Relaxed crystal structures

Li4CuF7 (F-43m), relaxed in r2SCAN:
{"group": "F-43m", "cell": {"a": 8.196}, "sites": [["Li", "16e", 0.3731, 0.3731, 0.3731], ["Cu", "4a", 0, 0, 0], ["F", "4c", 0.25, 0.25, 0.25], ["F", "24f", 0.233, 0, 0]]}

Cu2OF2 (Fddd), relaxed in r2SCAN:
{"group": "Fddd", "origin": 2, "cell": {"a": 6.075, "b": 9.504, "c": 10.12}, "sites": [["Cu", "16c", 0, 0, 0], ["O", "8a", 0.125, 0.125, 0.125], ["F", "16g", 0.125, 0.125, 0.8699]]}

LiCuFeF6 (Pc), relaxed in r2SCAN:
{"group": "Pn", "cell": {"a": 4.612, "b": 4.624, "c": 9.233, "beta": 92.54}, "sites": [["Li", "2a", 0, 0.2337, 0], ["Cu", "2a", -0.0016, 0.2514, 0.3307], ["Fe", "2a", -0.0087, 0.2641, 0.6655], ["F", "2a", 0.2971, 0.5258, 0.0144], ["F", "2a", 0.6849, 0.9229, -0.0003], ["F", "2a", 0.3025, 0.5472, 0.3264], ["F", "2a", 0.7009, 0.9492, 0.321], ["F", "2a", 0.2979, 0.5581, 0.6726], ["F", "2a", 0.7036, 0.9752, 0.6565]]}

LiCuCoF6 (Pc), relaxed in r2SCAN:
{"group": "Pn", "cell": {"a": 4.533, "b": 4.542, "c": 9.246, "beta": 91.45}, "sites": [["Li", "2a", 0, 0.241, 0], ["Cu", "2a", 0.0006, 0.2519, 0.3352], ["Co", "2a", -0.0061, 0.2581, 0.6682], ["F", "2a", 0.2986, 0.5359, 0.0127], ["F", "2a", 0.6934, 0.9311, 0.0031], ["F", "2a", 0.3007, 0.5486, 0.333], ["F", "2a", 0.7061, 0.952, 0.3284], ["F", "2a", 0.2948, 0.5505, 0.675], ["F", "2a", 0.7129, 0.9672, 0.6642]]}

LiCuF4 (I41md), relaxed in r2SCAN:
{"group": "I4_1md", "cell": {"a": 6.374, "c": 5.963}, "sites": [["Cu", "4a", 0, 0, 0], ["Li", "4a", 0, 0, 0.4739], ["F", "8b", 0, 0.301, 0.0043], ["F", "8b", 0, 0.3021, 0.475]]}

Cu2MnF6 (P21/c), relaxed in r2SCAN:
{"group": "P2_1/n", "cell": {"a": 4.648, "b": 4.664, "c": 9.837, "beta": 94.4}, "sites": [["Mn", "2a", 0, 0, 0], ["Cu", "4e", -0.0071, -0.0079, 0.3318], ["F", "4e", 0.3027, 0.2972, 0.016], ["F", "4e", 0.2873, 0.2817, 0.3462], ["F", "4e", 0.6995, 0.6884, 0.3281]]}

CuMn2F6 (P21/c), relaxed in r2SCAN:
{"group": "P2_1/n", "cell": {"a": 4.747, "b": 4.774, "c": 9.801, "beta": 91.95}, "sites": [["Cu", "2a", 0, 0, 0], ["Mn", "4e", 0.0024, 0.0135, 0.3342], ["F", "4e", 0.2965, 0.2917, 0.0029], ["F", "4e", 0.3103, 0.3167, 0.3421], ["F", "4e", 0.6951, 0.7215, 0.3256]]}

CuNiF4 (I41md), relaxed in r2SCAN:
{"group": "I4_1md", "cell": {"a": 6.465, "c": 6.345}, "sites": [["Cu", "4a", 0, 0, 0], ["Ni", "4a", 0, 0, 0.4975], ["F", "8b", 0, 0.1967, 0.7388], ["F", "8b", 0, 0.2073, 0.2583]]}

CuMgF4 (I41md), relaxed in r2SCAN:
{"group": "I4_1md", "cell": {"a": 6.461, "c": 6.319}, "sites": [["Cu", "4a", 0, 0, 0], ["Mg", "4a", 0, 0, 0.5028], ["F", "8b", 0, 0.199, 0.7398], ["F", "8b", 0, 0.207, 0.2597]]}
